Relaxed point defects in K3Co10Fe2As36 (P-3)

Each is one defect in a periodic cell, named by the atoms that it adds and removes. Nearby atoms may have rearranged, and its site needn't be the most stable one. Unless it was free, the lattice is the bulk crystal's, which may come from another functional.

One interstitial H atom (As36Co10Fe2HK3), relaxed in PBEsol with the lattice free:
52
Lattice="0 0 7.1336 5.8335 10.1039 7.1335 -11.667 0 7.1336" pbc="T T T"
As -1.999 0.118 2.38
As -3.8 1.169 3.846
As -0.887 1.799 4.757
As 0.944 4.863 4.77
As -6.718 0.524 5.655
Co -2.894 1.678 5.946
As 0.923 2.808 6.249
As -4.919 1.578 7.135
As -1.1 5.039 7.106
As 2.04 6.608 7.106
As -8.726 0.635 8.046
As -2 2.206 8.046
Fe -5.817 3.362 8.323
Co 0.017 3.359 8.322
Co 2.936 8.415 8.322
As 2.037 4.521 8.593
As -2.905 6.085 8.593
K 0.017 6.73 9.381
As -10.535 1.678 9.513
As -6.91 1.689 9.505
As -3.821 3.252 9.505
As -0.883 3.89 10.417
As 2.926 7.37 10.417
Co -8.734 5.044 10.698
Co -2.901 5.047 10.698
Co 0.019 10.098 10.698
As -8.724 2.712 10.98
As -4.926 6.204 10.98
H 0.017 6.73 11.553
K -5.817 3.362 11.887
As -2.063 6.86 11.904
As 4.738 8.412 11.891
As 1.169 8.466 11.904
As -2.909 4 12.789
As -7.823 5.561 12.789
Fe 0.017 6.73 13.018
Co -8.736 1.673 13.079
Co -5.819 6.735 13.079
As -3.832 7.906 13.382
As 2.96 9.475 13.382
As -0.889 8.543 14.24
As -7.811 3.477 14.268
As -4.72 5.031 14.268
K -5.817 10.098 14.278
As -6.724 7.245 15.18
Co -2.902 8.415 15.455
As 0.919 9.583 15.727
As -6.719 5.145 16.638
As -4.916 8.289 16.647
As -1.992 8.929 17.55
Co -5.817 10.098 17.837
As -3.801 9.977 19.024
